Relaxed surfaces of Y3H2 (P-3m1)

Miller indices refer to the conventional cell with roughly a = 3.7 Å, c = 8.8 Å. A slab's termination, or an adsorbate's site, needn't be the most stable one. Unless it was free, the lattice is the bulk crystal's, which may come from another functional.

A (01-11) slab (32 H and 48 Y atoms), relaxed in r2SCAN+rVV10:
80
Lattice="9.7964 0 0 2.8577 14.2803 0 0 0 25.7178" pbc="T T F"
H 1.664 1.568 7.54
H 2.4 5.129 7.536
H 3.093 8.708 7.54
H 3.829 12.269 7.536
Y 7.933 5.888 8.427
Y 1.71 7.126 8.444
Y 9.362 13.028 8.427
Y 3.139 14.266 8.444
Y 3.694 1.192 8.499
Y 7.239 2.344 8.482
Y 1.001 3.554 8.464
Y 4.443 4.73 8.504
Y 5.123 8.332 8.499
Y 8.667 9.484 8.482
Y 2.43 10.694 8.464
Y 5.872 11.87 8.504
H 3.033 3.176 9.116
H 3.75 6.727 9.083
H 4.462 10.316 9.116
H 5.179 13.867 9.083
H 0.239 0.002 10.619
H 0.974 3.572 10.641
H 1.668 7.143 10.619
H 2.402 10.712 10.641
Y 5.803 0.789 11.287
Y 9.38 1.992 11.343
Y 6.563 4.353 11.323
Y 10.086 5.568 11.336
Y 3.696 6.74 11.33
Y 7.232 7.929 11.287
Y 10.809 9.132 11.343
Y 7.992 11.493 11.323
Y 11.515 12.708 11.336
Y 5.125 13.88 11.33
Y 2.999 3.161 11.37
Y 4.428 10.301 11.37
H 1.608 1.579 12.146
H 2.324 5.163 12.145
H 3.037 8.72 12.146
H 3.753 12.303 12.145
H 9.378 1.998 13.572
H 10.09 5.555 13.573
H 10.807 9.139 13.572
H 11.519 12.696 13.573
Y 7.987 0.417 14.347
Y 9.415 7.557 14.347
Y 1.606 1.586 14.375
Y 5.183 2.789 14.431
Y 8.719 3.978 14.388
Y 2.328 5.15 14.382
Y 5.852 6.365 14.394
Y 3.035 8.726 14.375
Y 6.612 9.929 14.431
Y 10.147 11.118 14.388
Y 3.757 12.291 14.382
Y 7.281 13.505 14.394
H 0.216 0.006 15.077
H 0.95 3.575 15.099
H 1.645 7.146 15.077
H 2.379 10.716 15.099
H 7.953 0.402 16.602
H 8.665 3.991 16.635
H 9.382 7.542 16.602
H 10.094 11.131 16.635
Y 3.747 1.234 17.236
Y 7.292 2.386 17.218
Y 7.972 5.988 17.214
Y 5.176 8.374 17.236
Y 8.721 9.526 17.218
Y 9.401 13.128 17.214
Y 0.189 0.024 17.254
Y 0.908 3.592 17.273
Y 4.482 4.83 17.291
Y 1.618 7.164 17.254
Y 2.337 10.732 17.273
Y 5.911 11.97 17.291
H 9.322 2.01 18.178
H 10.014 5.589 18.182
H 10.751 9.15 18.178
H 11.443 12.729 18.182

A (0001) slab (16 H and 24 Y atoms), relaxed in r2SCAN+rVV10 with the first 16 atoms held:
40
Lattice="3.641 0 0 0 12.6122 0 0 0 30.4685" pbc="T T F"
Y 1.82 3.021 13.725
Y 0 6.203 13.655
Y 1.82 9.327 13.725
Y 0 12.509 13.655
Y 1.82 5.077 16.744
Y 1.82 11.383 16.744
Y 0 1.928 16.755
Y 0 8.234 16.755
H 1.82 0.871 17.508
H 0 4.033 17.519
H 1.82 7.177 17.508
H 0 10.339 17.519
H 0 1.929 18.966
H 1.82 5.073 18.955
H 0 8.235 18.966
H 1.82 11.379 18.955
Y 1.82 5.211 7.747
Y 1.82 11.517 7.747
Y 0 2.055 7.776
Y 0 8.361 7.776
H 1.82 1.006 8.37
H 0 4.157 8.385
H 1.82 7.312 8.37
H 0 10.463 8.385
H 0 2.058 9.91
H 1.82 5.2 9.887
H 0 8.364 9.91
H 1.82 11.506 9.887
Y 1.82 0.997 10.624
Y 0 4.167 10.637
Y 1.82 7.304 10.624
Y 0 10.473 10.637
Y 1.82 0.877 19.716
Y 0 4.016 19.74
Y 1.82 7.183 19.716
Y 0 10.323 19.74
Y 0 6.169 22.608
Y 0 12.475 22.608
Y 1.82 2.949 22.777
Y 1.82 9.255 22.777

A (10-11) slab (32 H and 48 Y atoms), relaxed in r2SCAN+rVV10:
80
Lattice="9.7964 0 0 -2.5552 14.3375 0 0 0 26.2066" pbc="T T F"
Y 3.329 0.674 7.782
Y 2.719 4.242 7.76
Y 2.052 7.843 7.782
Y 1.442 11.411 7.76
H 5.418 1.051 8.291
H 4.782 4.617 8.31
H 4.14 8.22 8.291
H 3.505 11.786 8.31
Y 0.029 0.028 8.819
Y -0.632 3.608 8.817
Y -1.248 7.197 8.819
Y -1.91 10.777 8.817
H 3.47 2.544 8.882
H 2.84 6.112 8.858
H 2.192 9.712 8.882
H 1.562 13.281 8.858
Y 5.523 2.905 9.548
Y 4.883 6.502 9.522
Y 4.245 10.074 9.548
Y 3.605 13.671 9.522
Y 1.522 5.862 10.646
Y 0.244 13.031 10.646
Y 2.147 2.296 10.67
Y 0.87 9.465 10.67
H 4.234 2.677 11.332
H 3.617 6.266 11.317
H 2.956 9.846 11.332
H 2.339 13.435 11.317
Y 8.343 1.611 11.561
Y 7.768 5.166 11.596
Y 7.066 8.78 11.561
Y 6.49 12.334 11.596
H 2.824 0.547 11.914
H 2.2 4.153 11.93
H 1.547 7.716 11.914
H 0.923 11.321 11.93
Y 4.894 0.948 12.544
Y 4.281 4.537 12.55
Y 3.616 8.117 12.544
Y 3.003 11.706 12.55
Y 1.482 0.292 13.663
Y 0.817 3.872 13.657
Y 0.204 7.461 13.663
Y -0.461 11.041 13.657
H 3.551 0.692 14.293
H 2.897 4.256 14.276
H 2.274 7.861 14.293
H 1.62 11.425 14.276
Y 7.127 3.243 14.611
Y 6.551 6.797 14.646
Y 5.849 10.412 14.611
Y 5.273 13.966 14.646
H 1.481 2.143 14.89
H 0.864 5.731 14.875
H 0.203 9.312 14.89
H -0.413 12.9 14.875
Y 2.951 6.113 15.536
Y 1.673 13.282 15.536
Y 3.576 2.547 15.56
Y 2.298 9.715 15.56
Y 0.215 1.906 16.685
Y -0.425 5.503 16.659
Y -1.063 9.075 16.685
Y -1.702 12.672 16.659
H 2.258 2.296 17.348
H 1.628 5.865 17.325
H 0.98 9.465 17.348
H 0.35 13.034 17.325
Y 6.346 1.211 17.388
Y 5.73 4.801 17.39
Y 5.069 8.38 17.388
Y 4.452 11.97 17.39
H 0.957 0.189 17.916
H 0.316 3.791 17.897
H -0.32 7.358 17.916
H -0.962 10.96 17.897
Y 3.046 0.565 18.425
Y 2.379 4.167 18.446
Y 1.769 7.734 18.425
Y 1.101 11.335 18.446

A (10-14) slab (16 H and 24 Y atoms, net moment 4.8 μB), relaxed in r2SCAN+rVV10:
40
Lattice="3.641 0 0 0 15.4536 0 0 0 29.595" pbc="T T F"
Y 0 8.816 7.924
Y 1.82 2.55 8.614
H 1.82 8.344 9.014
Y 0 12.13 9.234
Y 1.82 6.174 9.571
H 0 10.007 9.678
H 1.82 13.713 9.841
Y 0 0.057 10.278
H 0 5.721 10.748
Y 1.82 9.576 10.867
H 1.82 7.386 11.376
Y 0 3.601 11.458
Y 1.82 13.04 12.044
Y 0 6.985 12.58
H 1.82 3.219 12.672
Y 1.82 1.074 13.255
H 0 4.883 13.251
Y 0 10.534 13.887
H 0 0.687 14.504
Y 1.82 4.475 14.479
H 1.82 2.336 15.091
Y 0 14.001 15.116
Y 1.82 7.942 15.708
Y 0 1.948 16.34
H 1.82 13.593 16.344
H 0 15.257 16.923
Y 1.82 11.491 17.015
Y 0 5.436 17.551
Y 1.82 14.875 18.137
H 0 11.09 18.219
Y 0 8.901 18.728
H 1.82 12.755 18.847
Y 1.82 2.966 19.317
H 0 4.763 19.754
H 1.82 8.469 19.917
Y 0 12.302 20.024
Y 1.82 6.346 20.361
H 0 10.132 20.581
Y 0 0.473 20.981
Y 1.82 9.66 21.671

A (10-13) slab (40 H and 60 Y atoms, net moment 0.5 μB), relaxed in r2SCAN+rVV10 with the first 40 atoms held:
100
Lattice="14.2134 0 0 -5.4918 13.4883 0 0 0 26.2023" pbc="T T F"
Y -0.348 1.881 11.428
Y -1.714 5.252 11.437
Y -3.094 8.625 11.428
Y -4.46 11.996 11.437
H 9.653 2.133 12.006
H 8.287 5.499 12.018
H 6.907 8.877 12.006
H 5.541 12.243 12.018
Y 2.999 3.283 12.152
Y 1.671 6.7 12.192
Y 0.253 10.027 12.152
Y -1.075 13.444 12.192
H 11.976 1.107 12.337
H 10.596 4.484 12.326
H 9.23 7.851 12.337
H 7.85 11.228 12.326
Y 7.763 1.358 12.916
Y 6.383 4.731 12.907
Y 5.017 8.102 12.916
Y 3.637 11.475 12.907
Y 11.068 2.707 13.606
Y 9.702 6.079 13.615
Y 8.322 9.451 13.606
Y 6.956 12.823 13.615
H 6.855 2.959 14.185
H 5.489 6.326 14.196
H 4.109 9.703 14.185
H 2.743 13.07 14.196
Y 0.201 4.11 14.33
Y -2.545 10.854 14.33
Y 1.619 0.782 14.37
Y -1.127 7.527 14.37
H 9.178 1.933 14.515
H 7.798 5.31 14.504
H 6.432 8.677 14.515
H 5.052 12.055 14.504
Y 4.965 2.185 15.094
Y 3.585 5.557 15.085
Y 2.219 8.929 15.094
Y 0.839 12.302 15.085
Y 7.279 5.082 8.039
Y 5.854 8.504 8.003
Y 4.545 11.781 8.025
Y 8.642 1.724 8.06
Y 12.011 3.104 8.65
Y 10.639 6.457 8.678
Y 9.266 9.85 8.653
Y 7.916 13.187 8.665
Y 2.494 1.078 9.519
Y 1.129 4.494 9.516
Y -0.265 7.829 9.53
Y -1.622 11.216 9.514
H 12.5 1.32 9.777
H 3.463 3.559 9.844
H 11.115 4.688 9.818
H 9.728 8.071 9.797
H 0.627 10.179 9.84
H 8.36 11.425 9.829
H 4.862 0.119 9.858
H 1.986 6.807 9.853
Y 5.759 2.477 10.03
Y 4.444 5.87 10.073
Y 3.01 9.244 10.057
Y 1.663 12.616 10.063
H 0.59 0.299 10.203
H -0.78 3.663 10.191
H -2.165 7.037 10.206
H -3.541 10.424 10.194
H 1.511 2.668 10.602
H -2.588 12.781 10.644
Y 10.59 0.553 10.713
Y 9.196 3.911 10.747
Y 7.827 7.292 10.737
Y 6.445 10.645 10.759
Y 9.592 0.143 15.786
Y 8.218 3.512 15.762
Y 6.852 6.878 15.78
Y 5.476 10.256 15.792
H 5.385 0.391 16.304
H 4.022 3.764 16.314
H 2.664 7.132 16.313
Y 10.34 8.41 16.346
H 1.262 10.51 16.29
Y 9.036 11.732 16.328
Y 13.133 1.558 16.375
Y 11.703 4.97 16.376
H 1.164 0.591 16.634
H -2.977 10.661 16.596
H 6.347 2.761 16.726
H 4.97 6.112 16.71
H 3.6 9.515 16.746
H 2.212 12.874 16.715
Y 2.143 2.936 17.026
Y -0.637 9.76 17.024
Y -2.005 13.078 16.994
Y 0.78 6.361 17.053
Y 4.023 7.682 17.845
Y 6.705 0.948 17.867
Y 5.365 4.312 17.873
Y 2.561 11.078 17.86

A (01-18) slab (24 H and 36 Y atoms, net moment 2.5 μB), relaxed in r2SCAN+rVV10 with the first 27 atoms held:
60
Lattice="3.641 0 0 0 26.9241 0 0 0 29.46" pbc="T T F"
Y 1.82 9.793 11.91
Y 0 1.863 12.237
H 0 8.549 12.287
Y 1.82 20.749 12.634
H 0 6.08 12.938
Y 0 12.761 12.986
Y 1.82 4.831 13.29
H 1.82 11.512 13.338
Y 0 23.767 13.643
H 1.82 9.043 13.989
Y 1.82 15.729 14.04
Y 0 7.799 14.367
H 0 14.484 14.417
Y 1.82 26.685 14.764
H 0 12.015 15.068
Y 0 18.696 15.116
Y 1.82 10.767 15.42
H 1.82 17.448 15.468
Y 0 2.779 15.773
H 1.82 14.979 16.119
Y 1.82 21.664 16.17
Y 0 13.734 16.497
H 0 20.42 16.547
Y 1.82 5.696 16.894
H 0 17.951 17.198
Y 0 24.632 17.246
Y 1.82 16.702 17.55
H 0 23.398 7.915
Y 1.82 24.712 7.861
Y 1.82 8.879 8.553
Y 0 0.79 8.843
H 1.82 26.512 9.024
Y 0 11.796 9.436
Y 1.82 3.848 9.848
H 1.82 23.931 9.808
H 0 2.612 10.082
Y 0 22.766 10.162
Y 1.82 14.76 10.604
H 0 0.089 10.868
Y 0 6.843 10.918
H 1.82 5.585 11.177
Y 1.82 25.755 11.153
Y 0 17.868 11.476
H 1.82 3.102 11.877
H 1.82 23.396 17.565
Y 0 8.732 17.927
Y 1.82 0.755 18.225
H 1.82 20.895 18.298
Y 0 19.647 18.572
H 0 26.403 18.587
Y 1.82 11.724 19.009
Y 0 3.66 19.328
H 0 23.894 19.387
Y 1.82 22.682 19.576
H 1.82 2.528 19.669
Y 0 14.735 19.851
H 1.82 26.915 20.369
Y 0 25.73 20.618
Y 1.82 1.727 21.607
H 0 3.036 21.556

A (10-13) slab (40 H and 60 Y atoms, net moment 4.1 μB), relaxed in r2SCAN+rVV10 with the first 40 atoms held:
100
Lattice="14.2134 0 0 -5.4918 13.4883 0 0 0 26.2314" pbc="T T F"
Y 5.248 0.228 11.282
Y 3.882 3.599 11.292
Y 2.502 6.972 11.282
Y 1.136 10.344 11.292
H 1.035 0.48 11.861
H -0.33 3.847 11.873
H -1.71 7.224 11.861
H -3.076 10.591 11.873
Y 8.595 1.63 12.006
Y 7.267 5.047 12.047
Y 5.849 8.374 12.006
Y 4.521 11.791 12.047
H 1.979 2.831 12.181
H 0.613 6.198 12.192
H -0.767 9.575 12.181
H -2.133 12.942 12.192
Y 11.979 3.078 12.762
Y 10.613 6.45 12.771
Y 9.234 9.822 12.762
Y 7.867 13.194 12.771
Y 2.45 1.054 13.461
Y 1.084 4.426 13.47
Y -0.296 7.799 13.461
Y -1.662 11.17 13.47
H 12.451 1.306 14.039
H 9.705 8.05 14.039
H 11.085 4.673 14.051
H 8.339 11.417 14.051
Y 5.797 2.457 14.185
Y 4.469 5.874 14.225
Y 3.051 9.201 14.185
Y 1.723 12.618 14.225
H 0.561 0.28 14.37
H -0.819 3.658 14.359
H -2.185 7.024 14.37
H -3.565 10.402 14.359
Y 10.561 0.532 14.949
Y 9.181 3.905 14.94
Y 7.815 7.276 14.949
Y 6.436 10.649 14.94
Y 0.109 0.079 7.894
Y -4.034 10.201 7.877
Y 3.428 1.453 8.53
Y 2.09 4.797 8.507
Y 0.685 8.218 8.521
Y -0.697 11.578 8.525
Y 6.733 2.842 9.387
Y 5.334 6.188 9.401
Y 3.961 9.546 9.389
Y 2.619 12.92 9.394
H 1.12 6.404 9.619
H 9.045 1.799 9.72
H 2.492 3.029 9.67
H 7.646 5.248 9.747
H 6.239 8.478 9.707
H -0.255 9.791 9.662
H 4.901 11.896 9.747
H -1.618 13.158 9.663
Y 7.291 10.999 9.873
Y 11.368 0.774 10.005
Y 9.924 4.196 9.991
Y 8.562 7.615 9.976
H 4.82 2.028 10.061
H 3.434 5.382 10.054
H 2.055 8.758 10.056
H 0.699 12.134 10.066
Y 0.596 2.254 10.605
Y -0.765 5.644 10.604
Y -2.163 9.031 10.593
Y -3.531 12.379 10.568
Y -0.384 1.86 15.628
Y -1.745 5.25 15.627
Y -4.478 11.961 15.639
Y -3.11 8.613 15.663
H 9.629 2.122 16.177
Y 3.139 3.308 16.24
H 8.244 5.476 16.171
Y 1.696 6.73 16.227
H 6.872 8.858 16.165
H 5.517 12.234 16.175
Y -0.99 13.378 16.256
Y 0.28 9.993 16.359
H 5.417 2.256 16.484
H 4.019 5.705 16.511
H 2.671 9.096 16.484
H 1.333 12.514 16.524
H 11.943 1.1 16.612
H 10.572 4.475 16.561
H 9.19 7.834 16.568
H 7.827 11.201 16.569
Y 7.729 1.316 16.83
Y 6.33 4.662 16.844
Y 4.953 8.072 16.838
Y 3.611 11.447 16.843
Y 10.973 2.707 17.724
Y 9.636 6.052 17.701
Y 8.269 9.414 17.707
Y 6.886 12.775 17.711
Y -1.259 7.425 18.338
Y -2.608 10.791 18.354

A (01-18) slab (24 H and 36 Y atoms, net moment 0.2 μB), relaxed in r2SCAN+rVV10 with the first 29 atoms held:
60
Lattice="3.641 0 0 0 26.9241 0 0 0 29.857" pbc="T T F"
Y 0 11.896 11.91
Y 1.82 3.858 12.307
H 1.82 24.096 12.257
Y 0 22.852 12.634
H 0 2.613 12.684
Y 1.82 14.814 13.031
H 0 0.144 13.335
Y 0 6.825 13.383
H 1.82 5.577 13.735
Y 1.82 25.82 13.687
Y 0 17.832 14.04
H 1.82 3.108 14.386
Y 1.82 9.793 14.437
Y 0 1.863 14.764
H 0 8.549 14.814
Y 1.82 20.749 15.161
H 0 6.08 15.465
Y 0 12.761 15.513
Y 1.82 4.831 15.817
H 1.82 11.512 15.865
Y 0 23.767 16.17
H 1.82 9.043 16.516
Y 1.82 15.729 16.567
Y 0 7.799 16.894
H 0 14.484 16.944
Y 1.82 26.685 17.29
H 0 12.015 17.595
Y 0 18.696 17.643
Y 1.82 10.767 17.947
Y 0 0.054 7.888
H 0 17.495 8.332
Y 1.82 18.823 8.257
Y 1.82 2.909 8.818
Y 0 21.834 9.167
H 1.82 20.6 9.446
Y 0 5.931 9.823
H 1.82 18.007 10.192
Y 1.82 24.838 10.235
H 0 23.596 10.52
Y 0 16.845 10.567
Y 1.82 8.91 10.926
H 0 21.115 11.207
Y 0 0.887 11.264
Y 1.82 19.837 11.55
H 1.82 26.562 11.606
H 1.82 17.467 17.963
Y 0 2.73 18.446
H 1.82 14.982 18.699
Y 1.82 21.779 18.655
Y 0 13.757 18.943
H 0 20.483 18.992
Y 1.82 5.691 19.193
Y 0 24.712 19.722
H 0 17.974 19.785
Y 1.82 16.768 19.978
H 1.82 23.563 20.074
H 1.82 21.001 20.786
Y 0 19.808 21.019
Y 1.82 22.753 22.004
H 0 24.066 21.95

A (01-14) slab (16 H and 24 Y atoms, net moment 0.5 μB), relaxed in r2SCAN+rVV10 with the first 15 atoms held:
40
Lattice="3.641 0 0 0 15.6443 0 0 0 29.941" pbc="T T F"
Y 0 5.163 13.123
Y 0 10.377 13.136
H 1.82 11.677 13.112
H 1.82 14.23 13.158
Y 0 15.527 13.159
H 0 1.152 15.005
Y 1.82 2.452 14.981
Y 1.82 7.665 14.995
Y 1.82 12.945 14.958
H 0 14.243 14.96
H 1.82 1.163 16.778
H 1.82 3.717 16.824
Y 0 5.014 16.825
Y 0 10.294 16.788
Y 0 15.508 16.802
H 0 6.461 7.515
Y 1.82 7.79 7.818
Y 1.82 12.937 7.781
H 1.82 6.422 9.437
Y 0 15.606 9.409
Y 0 5.221 9.498
H 1.82 9.128 9.483
Y 0 10.398 9.558
Y 1.82 7.796 11.262
H 0 9.088 11.331
Y 1.82 12.973 11.326
Y 1.82 2.549 11.372
H 0 11.68 11.36
Y 1.82 12.861 18.546
Y 1.82 2.417 18.586
H 0 6.308 18.629
Y 1.82 7.655 18.619
H 0 3.71 18.659
Y 0 5.071 20.399
H 1.82 9.024 20.449
Y 0 10.218 20.414
Y 0 15.319 20.363
H 1.82 6.327 20.453
Y 1.82 7.706 22.09
H 0 9 22.395

A (01-14) slab (16 H and 24 Y atoms, net moment 0.3 μB), relaxed in r2SCAN+rVV10 with the first 15 atoms held:
40
Lattice="3.641 0 0 0 15.6443 0 0 0 29.9766" pbc="T T F"
Y 0 5.163 13.123
Y 0 10.377 13.136
H 1.82 11.677 13.112
H 1.82 14.23 13.158
Y 0 15.527 13.159
H 0 1.152 15.005
Y 1.82 2.452 14.981
Y 1.82 7.665 14.995
Y 1.82 12.945 14.958
H 0 14.243 14.96
H 1.82 1.163 16.778
H 1.82 3.717 16.824
Y 0 5.014 16.825
Y 0 10.294 16.788
Y 0 15.508 16.802
H 0 6.341 7.562
Y 1.82 7.633 7.848
Y 0 5.088 9.517
H 1.82 6.328 9.49
H 1.82 9.048 9.459
Y 0 10.308 9.539
Y 0 0.213 9.651
Y 1.82 7.732 11.282
H 0 9.059 11.308
H 0 11.678 11.28
Y 1.82 12.984 11.352
Y 1.82 2.571 11.481
Y 1.82 12.83 18.535
Y 1.82 2.417 18.637
H 0 3.712 18.61
H 0 6.339 18.602
Y 1.82 7.647 18.632
Y 0 5.057 20.363
H 1.82 6.322 20.446
H 1.82 8.974 20.491
Y 0 10.197 20.461
Y 0 15.369 20.537
Y 1.82 2.412 22.105
Y 1.82 7.634 22.127
H 0 8.948 22.417

A (01-14) slab (16 H and 24 Y atoms, net moment 1.3 μB), relaxed in r2SCAN+rVV10 with the first 20 atoms held:
40
Lattice="3.641 0 0 0 15.6443 0 0 0 31.7695" pbc="T T F"
Y 0 5.163 13.109
Y 0 10.377 13.123
H 1.82 11.677 13.098
H 1.82 14.23 13.144
Y 0 15.527 13.145
Y 1.82 12.945 14.944
H 0 14.243 14.946
H 0 1.152 14.991
Y 1.82 2.452 14.967
Y 1.82 7.665 14.981
H 1.82 1.163 16.764
H 1.82 3.717 16.81
Y 0 5.014 16.811
Y 0 10.294 16.774
Y 0 15.508 16.788
Y 1.82 2.432 18.61
H 0 3.73 18.611
Y 1.82 7.583 18.633
Y 1.82 12.796 18.647
H 0 6.283 18.657
Y 1.82 13.149 7.901
H 1.82 9.027 9.383
Y 0 0.073 9.456
Y 0 10.406 9.544
H 0 9.051 11.249
Y 1.82 2.666 11.265
Y 1.82 7.857 11.337
H 0 11.67 11.328
Y 1.82 12.929 11.308
Y 0 5.02 20.397
H 1.82 8.879 20.442
Y 0 15.344 20.374
H 1.82 6.276 20.474
Y 0 10.139 20.479
Y 1.82 7.645 22.194
Y 1.82 12.706 22.209
H 0 8.851 22.34
H 0 11.513 22.266
Y 0 10.267 23.943
H 1.82 11.552 24.225

A (01-16) slab (32 H and 48 Y atoms, net moment 0.9 μB), relaxed in r2SCAN+rVV10 with the first 49 atoms held:
80
Lattice="3.641 0 0 0 42.1928 0 0 0 30.656" pbc="T T F"
H 0 36.075 11.909
Y 1.82 34.797 12.133
Y 0 0.524 12.631
Y 0 21.621 12.631
H 1.82 20.343 12.855
H 1.82 41.439 12.855
Y 1.82 8.507 13.087
Y 1.82 29.604 13.087
H 1.82 17.821 13.254
H 1.82 38.917 13.254
Y 0 16.545 13.503
Y 0 37.641 13.503
Y 1.82 3.371 13.979
Y 1.82 24.467 13.979
H 0 2.095 14.228
H 0 23.191 14.228
Y 0 11.408 14.395
Y 0 32.505 14.395
H 0 20.669 14.627
H 0 41.765 14.627
Y 1.82 19.391 14.851
Y 1.82 40.487 14.851
Y 0 6.215 15.349
Y 0 27.311 15.349
H 1.82 4.937 15.573
H 1.82 26.033 15.573
Y 1.82 14.197 15.805
Y 1.82 35.294 15.805
H 1.82 2.414 15.972
H 1.82 23.511 15.972
Y 0 1.138 16.222
Y 0 22.235 16.222
Y 1.82 9.061 16.697
Y 1.82 30.157 16.697
H 0 7.785 16.947
H 0 28.881 16.947
Y 0 17.098 17.114
Y 0 38.195 17.114
H 0 5.263 17.345
H 0 26.359 17.345
Y 1.82 3.985 17.569
Y 1.82 25.081 17.569
Y 0 11.905 18.068
Y 0 33.001 18.068
H 1.82 10.627 18.292
H 1.82 31.723 18.292
Y 1.82 40.984 18.523
H 1.82 8.105 18.69
H 1.82 29.201 18.69
Y 1.82 39.157 7.764
H 0 32.837 8.648
Y 1.82 34.195 8.719
Y 0 42.045 8.947
Y 0 37.046 9.966
H 1.82 35.785 10.139
Y 1.82 2.749 10.357
Y 1.82 23.872 10.487
H 1.82 33.136 10.553
Y 0 31.936 10.812
Y 1.82 39.871 11.279
H 0 17.451 11.362
Y 1.82 18.818 11.394
H 0 38.609 11.53
Y 0 5.633 11.688
Y 0 26.763 11.651
Y 0 6.848 18.892
Y 0 27.961 18.867
Y 1.82 35.935 19.347
H 0 34.628 19.582
Y 0 1.592 19.781
Y 1.82 9.684 20.137
H 0 32.046 20.127
H 0 11.014 20.206
Y 1.82 30.82 20.201
Y 0 38.712 20.742
H 1.82 37.55 20.966
H 1.82 34.959 21.402
Y 0 33.752 21.534
Y 1.82 36.559 22.812
H 0 37.87 22.899

A (01-16) slab (32 H and 48 Y atoms, net moment 0.9 μB), relaxed in r2SCAN+rVV10 with the first 46 atoms held:
80
Lattice="3.641 0 0 0 42.1928 0 0 0 29.7639" pbc="T T F"
H 1.82 20.343 11.963
H 1.82 41.439 11.963
Y 1.82 8.507 12.194
Y 1.82 29.604 12.194
H 1.82 17.821 12.362
H 1.82 38.917 12.362
Y 0 16.545 12.611
Y 0 37.641 12.611
Y 1.82 3.371 13.087
Y 1.82 24.467 13.087
H 0 2.095 13.336
H 0 23.191 13.336
Y 0 11.408 13.503
Y 0 32.505 13.503
H 0 20.669 13.735
H 0 41.765 13.735
Y 1.82 19.391 13.959
Y 1.82 40.487 13.959
Y 0 6.215 14.457
Y 0 27.311 14.457
H 1.82 4.937 14.681
H 1.82 26.033 14.681
Y 1.82 14.197 14.913
Y 1.82 35.294 14.913
H 1.82 2.414 15.08
H 1.82 23.511 15.08
Y 0 1.138 15.329
Y 0 22.235 15.329
Y 1.82 9.061 15.805
Y 1.82 30.157 15.805
H 0 7.785 16.055
H 0 28.881 16.055
Y 0 17.098 16.222
Y 0 38.195 16.222
H 0 5.263 16.453
H 0 26.359 16.453
Y 1.82 3.985 16.677
Y 1.82 25.081 16.677
Y 0 11.905 17.175
Y 0 33.001 17.175
H 1.82 10.627 17.4
H 1.82 31.723 17.4
Y 1.82 19.888 17.631
Y 1.82 40.984 17.631
H 1.82 8.105 17.798
H 1.82 29.201 17.798
H 0 32.748 7.783
Y 1.82 34.071 7.85
Y 0 42.036 8.248
Y 0 36.992 9.071
H 1.82 35.738 9.2
Y 1.82 2.729 9.428
H 1.82 33.067 9.693
Y 0 31.862 9.94
Y 1.82 39.881 10.426
H 0 17.443 10.467
Y 1.82 18.771 10.522
H 0 38.588 10.578
Y 0 5.626 10.799
Y 0 26.856 10.941
H 0 36.048 11.017
Y 1.82 34.733 11.229
Y 0 0.523 11.746
Y 0 21.602 11.784
Y 0 6.842 17.981
Y 0 27.955 17.962
Y 1.82 35.928 18.467
H 0 34.635 18.707
Y 0 1.675 19.051
H 0 32.049 19.231
Y 1.82 9.653 19.268
H 0 11.009 19.313
Y 1.82 30.829 19.314
Y 0 38.749 19.848
Y 1.82 4.576 20.137
H 1.82 37.555 20.062
H 1.82 34.961 20.514
Y 0 33.741 20.656
Y 1.82 36.577 21.91
H 0 37.889 22

A (30-34) slab (24 H and 36 Y atoms, net moment 0.3 μB), relaxed in r2SCAN+rVV10 with the first 25 atoms held:
60
Lattice="3.641 0 0 0 29.9096 0 0 0 28.0237" pbc="T T F"
Y 1.82 22.399 11.745
H 0 0.024 11.795
Y 0 5.636 12.067
H 0 11.313 12.39
Y 1.82 18.823 12.442
Y 0 2.039 12.704
H 1.82 9.55 12.757
Y 1.82 15.227 13.08
H 1.82 20.838 13.352
Y 0 28.374 13.402
Y 1.82 11.567 13.662
H 0 19.103 13.712
Y 0 24.714 13.984
H 0 0.482 14.307
Y 1.82 7.992 14.36
Y 0 21.118 14.622
H 1.82 28.628 14.674
Y 1.82 4.395 14.997
H 1.82 10.007 15.269
Y 0 17.542 15.319
Y 1.82 0.736 15.579
H 0 8.271 15.63
Y 0 13.883 15.901
H 0 19.56 16.224
Y 1.82 27.07 16.277
Y 0 0.853 7.773
H 0 2.913 8.442
Y 1.82 10.475 8.716
H 1.82 1.244 8.887
Y 1.82 7.012 9.429
H 1.82 12.529 9.468
Y 1.82 3.251 9.728
Y 0 20.039 9.687
H 0 10.827 9.838
Y 0 16.564 10.379
H 0 22.086 10.462
Y 1.82 29.698 10.569
Y 0 12.808 10.755
H 1.82 20.387 10.829
Y 1.82 26.122 11.301
H 1.82 1.806 11.416
Y 0 9.3 11.483
Y 0 10.303 16.5
H 1.82 17.758 16.59
Y 1.82 23.409 16.739
H 1.82 29.069 17.193
Y 0 6.784 17.28
Y 1.82 19.803 17.47
H 0 27.381 17.583
Y 0 2.996 17.665
H 0 8.788 18.155
Y 1.82 16.312 18.247
Y 0 29.436 18.32
H 1.82 7.074 18.55
Y 1.82 12.561 18.591
H 1.82 18.307 19.138
Y 1.82 9.129 19.302
Y 0 22.107 19.424
H 0 16.612 19.53
Y 0 18.686 20.252
